Relaxed structures: Cmcm BaPd(010) on P-4m2 Ga2AsP(100) [zincblende (110)]

6 cells of BaPd(010) on 6 of Ga2AsP(100), with [001] along [021]; the film is strained by +4.2% and +3.1% in the plane and −5.5% along its normal. The learned potential PET-MAD placed the film on the substrate, for up to three pairs of terminations. DFT then relaxed up to 6 Å on each side of the interface, with the rest of the substrate held and the rest of the film rigid, and the same atoms of each slab alone.

The interface (36 As, 24 Ba, 72 Ga, 36 P and 24 Pd atoms), relaxed in r2SCAN+rVV10:
192
Lattice="7.8245 5.5611 0 -7.8245 11.1223 0 0 0 46.08" pbc="T T F"
As 0 0.17 6.66
As -3.912 5.731 6.66
As 0 5.731 6.66
As 3.912 5.731 6.66
As -3.912 11.292 6.66
As 0 11.292 6.66
Ga -1.956 4.547 7.395
Ga 1.956 4.547 7.395
Ga 5.868 4.547 7.395
Ga -5.869 10.109 7.395
Ga -1.956 10.109 7.395
Ga 1.956 10.108 7.395
Ga 0.007 1.435 8.782
Ga -3.906 6.996 8.782
Ga 0.007 6.996 8.782
Ga 3.919 6.996 8.782
Ga -3.906 12.557 8.782
Ga 0.007 12.557 8.782
P -1.951 2.784 8.929
P 1.961 2.784 8.929
P -5.863 8.345 8.929
P -1.951 8.345 8.929
P 1.962 8.345 8.929
P -1.951 13.906 8.929
As 0.004 0.038 10.821
As -3.908 5.599 10.821
As 0.004 5.599 10.821
As 3.916 5.599 10.821
As -3.908 11.16 10.821
As 0.004 11.16 10.821
Ga -1.952 4.15 10.879
Ga 1.96 4.15 10.879
Ga -5.864 9.711 10.879
Ga -1.952 9.711 10.879
Ga 1.96 9.711 10.879
Ga -1.952 15.273 10.879
Ga 0 1.439 12.806
P -1.956 2.781 12.806
P 1.956 2.781 12.806
Ga -3.912 7 12.806
Ga 0 7 12.806
Ga 3.912 7 12.806
P -5.868 8.342 12.806
P -1.956 8.342 12.806
P 1.956 8.342 12.806
Ga -3.912 12.561 12.806
Ga 0 12.561 12.806
P -1.956 13.903 12.806
As 0 0 14.763
Ga -1.956 4.122 14.763
Ga 1.956 4.122 14.763
As -3.912 5.561 14.763
As 0 5.561 14.763
As 3.912 5.561 14.763
Ga -5.868 9.683 14.763
Ga -1.956 9.683 14.763
Ga 1.956 9.683 14.763
As -3.912 11.122 14.763
As 0 11.122 14.763
Ga -1.956 15.244 14.763
Ga 0 1.439 16.719
P -1.956 2.781 16.719
P 1.956 2.781 16.719
Ga -3.912 7 16.719
Ga 0 7 16.719
Ga 3.912 7 16.719
P -5.868 8.342 16.719
P -1.956 8.342 16.719
P 1.956 8.342 16.719
Ga -3.912 12.561 16.719
Ga 0 12.561 16.719
P -1.956 13.903 16.719
As 0 0 18.675
Ga -1.956 4.122 18.675
Ga 1.956 4.122 18.675
As -3.912 5.561 18.675
As 0 5.561 18.675
As 3.912 5.561 18.675
Ga -5.868 9.683 18.675
Ga -1.956 9.683 18.675
Ga 1.956 9.683 18.675
As -3.912 11.122 18.675
As 0 11.122 18.675
Ga -1.956 15.244 18.675
Ga 0 1.439 20.631
P -1.956 2.781 20.631
P 1.956 2.781 20.631
Ga -3.912 7 20.631
Ga 0 7 20.631
Ga 3.912 7 20.631
P -5.868 8.342 20.631
P -1.956 8.342 20.631
P 1.956 8.342 20.631
Ga -3.912 12.561 20.631
Ga 0 12.561 20.631
P -1.956 13.903 20.631
As 0 0 22.587
Ga -1.956 4.122 22.587
Ga 1.956 4.122 22.587
As -3.912 5.561 22.587
As 0 5.561 22.587
As 3.912 5.561 22.587
Ga -5.868 9.683 22.587
Ga -1.956 9.683 22.587
Ga 1.956 9.683 22.587
As -3.912 11.122 22.587
As 0 11.122 22.587
Ga -1.956 15.244 22.587
P 1.968 13.867 24.445
Ga -0.042 1.465 24.486
P 1.956 2.75 24.508
Ga 0.009 7.023 24.522
P 5.819 8.342 24.521
Ga -0.033 12.579 24.535
Ga 3.905 6.921 24.641
Ga -3.885 6.997 24.572
P -1.952 8.375 24.557
P 1.983 8.355 24.557
Ga -3.896 12.548 24.588
P -1.98 13.921 24.598
Ga -5.725 9.785 26.228
As -0.046 16.529 26.332
As 0.014 5.455 26.427
Ga 2.015 4.028 26.484
Ga -2.066 4.15 26.454
Ga -1.987 9.719 26.536
Ga 2.021 9.765 26.486
As 0.002 11.168 26.531
As -3.899 5.699 26.65
As 3.917 5.508 26.725
As -3.879 11.259 26.696
Ga -1.988 15.097 26.732
Ga -0.249 1.787 27.607
Ga 0.047 7.436 27.7
Ga 0.109 13.088 27.994
P -5.688 8.595 28.19
P 1.641 2.696 28.415
P 5.725 8.381 28.395
P 1.96 8.478 28.446
P -1.816 8.443 28.556
Ga -3.816 7.2 28.714
Ga 3.795 6.941 28.809
Ga -5.013 11.773 29.005
P -1.717 14.064 28.984
Ba -1.915 11.075 30.386
Ba 3.348 3.777 30.644
Ba 4.099 9.935 30.596
Ba 7.094 6.489 30.67
Ba 0.416 7.181 30.886
Ba 1.674 13.944 31.048
Pd -2.925 7.633 31.136
Pd 3.797 6.773 31.36
Pd -1.397 14.412 31.391
Pd -5.171 11.549 31.467
Pd -0.151 4.058 32.133
Pd 1.023 10.527 32.288
Pd -1.134 9.002 32.823
Pd 5.562 8.156 33.008
Pd 3.221 11.991 32.967
Pd -3.273 12.931 32.954
Pd 1.951 5.514 33.097
Pd 0.49 15.845 33.073
Ba -3.996 9.698 33.843
Ba 5.088 5.027 33.92
Ba -1.601 5.908 33.919
Ba 1.266 2.229 33.951
Ba 2.505 8.644 34.006
Ba -0.287 12.483 33.992
Ba 1.802 5.478 36.313
Ba 5.714 8.258 36.313
Ba -0.806 9.185 36.313
Ba 3.106 11.966 36.313
Ba -3.415 12.893 36.313
Ba 0.498 15.673 36.313
Pd 1.156 2.241 37.167
Pd 5.068 5.022 37.167
Pd -1.452 5.948 37.167
Pd 2.46 8.729 37.167
Pd -4.061 9.656 37.167
Pd -0.148 12.436 37.167
Pd 3.119 3.628 38.473
Pd 7.031 6.409 38.473
Pd 0.51 7.335 38.473
Pd 4.422 10.116 38.473
Pd -2.098 11.043 38.473
Pd 1.814 13.823 38.473
Ba -0.147 4.093 39.504
Ba 3.765 6.873 39.504
Ba -2.755 7.8 39.504
Ba 1.157 10.581 39.504
Ba -5.364 11.507 39.504
Ba -1.452 14.288 39.504

The strained slab of Cmcm BaPd(010) alone (24 Ba and 24 Pd atoms), relaxed in r2SCAN+rVV10:
48
Lattice="7.8245 5.5611 0 -7.8245 11.1223 0 0 0 22.4" pbc="T T F"
Ba 3.104 3.629 6.778
Ba 7.016 6.409 6.778
Ba 0.496 7.336 6.778
Ba 4.408 10.117 6.778
Ba -2.113 11.044 6.778
Ba 1.8 13.824 6.778
Pd -0.156 4.092 7.807
Pd 3.757 6.872 7.807
Pd -2.764 7.799 7.807
Pd 1.148 10.58 7.807
Pd -5.372 11.507 7.807
Pd -1.46 14.287 7.807
Pd 1.799 5.484 9.109
Pd 5.711 8.264 9.109
Pd -0.809 9.191 9.109
Pd 3.103 11.972 9.109
Pd -3.417 12.898 9.109
Pd 0.495 15.679 9.109
Ba 1.146 2.238 9.998
Ba 5.058 5.019 9.998
Ba -1.462 5.946 9.998
Ba 2.45 8.726 9.998
Ba -4.07 9.653 9.998
Ba -0.158 12.434 9.998
Ba 1.797 5.481 12.402
Ba 5.709 8.262 12.402
Ba -0.812 9.189 12.402
Ba 3.101 11.969 12.402
Ba -3.42 12.896 12.402
Ba 0.493 15.677 12.402
Pd 1.151 2.244 13.256
Pd 5.063 5.025 13.256
Pd -1.457 5.952 13.256
Pd 2.455 8.732 13.256
Pd -4.066 9.659 13.256
Pd -0.153 12.44 13.256
Pd 3.113 3.631 14.562
Pd 7.026 6.412 14.562
Pd 0.505 7.339 14.562
Pd 4.417 10.119 14.562
Pd -2.103 11.046 14.562
Pd 1.809 13.827 14.562
Ba -0.152 4.096 15.594
Ba 3.76 6.877 15.594
Ba -2.761 7.803 15.594
Ba 1.152 10.584 15.594
Ba -5.369 11.511 15.594
Ba -1.457 14.291 15.594

The interface (36 As, 24 Ba, 72 Ga, 36 P and 24 Pd atoms), relaxed in r2SCAN+rVV10:
192
Lattice="7.8245 5.5611 0 -7.8245 11.1223 0 0 0 46.08" pbc="T T F"
P -1.956 2.947 6.543
P 1.956 2.947 6.543
P -5.868 8.508 6.543
P -1.956 8.508 6.543
P 1.956 8.508 6.543
P -1.956 14.069 6.543
Ga -0.001 1.808 7.084
Ga -3.914 7.369 7.084
Ga -0.001 7.369 7.084
Ga 3.911 7.369 7.084
Ga -3.914 12.93 7.084
Ga -0.001 12.93 7.084
Ga -1.951 4.116 8.611
Ga 1.962 4.116 8.611
Ga -5.863 9.678 8.611
Ga -1.951 9.678 8.611
Ga 1.962 9.678 8.611
Ga -1.951 15.239 8.611
As 0.005 5.553 8.654
As 3.917 5.553 8.654
As -3.907 11.114 8.654
As 0.005 11.114 8.654
As 3.917 11.114 8.654
As 0.005 16.675 8.654
Ga 0.002 1.444 10.625
P -1.955 2.796 10.611
P 1.958 2.796 10.611
Ga -3.911 7.005 10.625
Ga 0.002 7.005 10.625
Ga 3.914 7.005 10.625
P -5.867 8.357 10.611
P -1.955 8.357 10.611
P 1.958 8.357 10.611
Ga -3.91 12.566 10.625
Ga 0.002 12.566 10.625
P -1.955 13.918 10.611
As 0 0 12.572
Ga -1.956 4.122 12.572
Ga 1.956 4.122 12.572
As -3.912 5.561 12.572
As 0 5.561 12.572
As 3.912 5.561 12.572
Ga -5.868 9.683 12.572
Ga -1.956 9.683 12.572
Ga 1.956 9.683 12.572
As -3.912 11.122 12.572
As 0 11.122 12.572
Ga -1.956 15.244 12.572
Ga 0 1.439 14.528
P -1.956 2.781 14.528
P 1.956 2.781 14.528
Ga -3.912 7 14.528
Ga 0 7 14.528
Ga 3.912 7 14.528
P -5.868 8.342 14.528
P -1.956 8.342 14.528
P 1.956 8.342 14.528
Ga -3.912 12.561 14.528
Ga 0 12.561 14.528
P -1.956 13.903 14.528
As 0 0 16.484
Ga -1.956 4.122 16.484
Ga 1.956 4.122 16.484
As -3.912 5.561 16.484
As 0 5.561 16.484
As 3.912 5.561 16.484
Ga -5.868 9.683 16.484
Ga -1.956 9.683 16.484
Ga 1.956 9.683 16.484
As -3.912 11.122 16.484
As 0 11.122 16.484
Ga -1.956 15.244 16.484
Ga 0 1.439 18.44
P -1.956 2.781 18.44
P 1.956 2.781 18.44
Ga -3.912 7 18.44
Ga 0 7 18.44
Ga 3.912 7 18.44
P -5.868 8.342 18.44
P -1.956 8.342 18.44
P 1.956 8.342 18.44
Ga -3.912 12.561 18.44
Ga 0 12.561 18.44
P -1.956 13.903 18.44
As 0 0 20.396
Ga -1.956 4.122 20.396
Ga 1.956 4.122 20.396
As -3.912 5.561 20.396
As 0 5.561 20.396
As 3.912 5.561 20.396
Ga -5.868 9.683 20.396
Ga -1.956 9.683 20.396
Ga 1.956 9.683 20.396
As -3.912 11.122 20.396
As 0 11.122 20.396
Ga -1.956 15.244 20.396
Ga 0 1.439 22.353
P -1.956 2.781 22.353
P 1.956 2.781 22.353
Ga -3.912 7 22.353
Ga 0 7 22.353
Ga 3.912 7 22.353
P -5.868 8.342 22.353
P -1.956 8.342 22.353
P 1.956 8.342 22.353
Ga -3.912 12.561 22.353
Ga 0 12.561 22.353
P -1.956 13.903 22.353
Ga -1.927 4.158 24.245
As 0.026 5.56 24.247
Ga -5.853 9.744 24.239
Ga 1.937 9.776 24.211
As 0.003 0.041 24.339
Ga 1.99 4.126 24.296
As -3.884 5.583 24.287
As 3.954 5.583 24.34
Ga -1.926 9.64 24.406
As -3.879 11.176 24.403
As -0.034 11.178 24.361
Ga -1.933 15.221 24.395
P 1.986 8.333 26.071
P 1.963 13.84 26.141
P -1.871 2.852 26.221
Ga -3.795 7.08 26.192
Ga 0.101 1.529 26.298
Ga 0.172 6.804 26.323
Ga 3.99 7.072 26.29
P 1.957 2.989 26.365
P -1.797 8.286 26.438
Ga -0.08 12.549 26.417
Ga -3.905 12.677 26.418
P -1.956 14.022 26.501
Ga -5.848 10.143 27.452
Ga 1.925 10.066 27.53
Ga 1.504 5.074 27.661
Ga -1.933 4.428 27.946
As -3.981 5.7 28.188
As 0.057 0.117 28.307
As 3.776 6.001 28.426
As -3.944 11.178 28.411
As 0.035 11.122 28.479
Ga -2.072 9.458 28.615
Ga 5.815 4.263 28.672
As -0.179 4.902 29.568
Ba 0.792 8.231 30.448
Ba -1.102 1.841 30.694
Ba -5.932 9.476 30.699
Ba -1.943 12.198 30.747
Ba 2.943 4.278 30.84
Ba -3.085 5.873 31.088
Pd -2.384 8.969 31.167
Pd -1.575 15.255 31.249
Pd -0.015 5.14 32.011
Pd 3.824 8.017 32.062
Pd 1.393 11.835 32.263
Pd -5.406 12.466 32.336
Pd -7.601 11.028 32.911
Pd -4.362 7.855 33.033
Pd -0.689 10.204 32.968
Pd 1.893 6.563 33.217
Pd -3.24 13.993 33.193
Pd -2.025 3.805 33.338
Ba 5.093 6.05 34.011
Ba -3.81 10.742 34.037
Ba -0.101 13.614 34.038
Ba -1.256 7.203 34.064
Ba 2.516 9.813 34.096
Ba 1.164 3.273 34.171
Ba -2.014 3.815 36.449
Ba 1.899 6.596 36.449
Ba -4.622 7.522 36.449
Ba -0.71 10.303 36.449
Ba -7.23 11.23 36.449
Ba -3.318 14.01 36.449
Pd 1.253 3.359 37.303
Pd 5.165 6.139 37.303
Pd -1.355 7.066 37.303
Pd 2.557 9.847 37.303
Pd -3.963 10.774 37.303
Pd -0.051 13.554 37.303
Pd -0.697 1.965 38.609
Pd 3.215 4.746 38.609
Pd -3.305 5.672 38.609
Pd 0.607 8.453 38.609
Pd -5.913 9.38 38.609
Pd -2.001 12.16 38.609
Ba -0.05 5.21 39.641
Ba 3.862 7.991 39.641
Ba -2.659 8.918 39.641
Ba 1.254 11.698 39.641
Ba -5.267 12.625 39.641
Ba -1.354 15.406 39.641
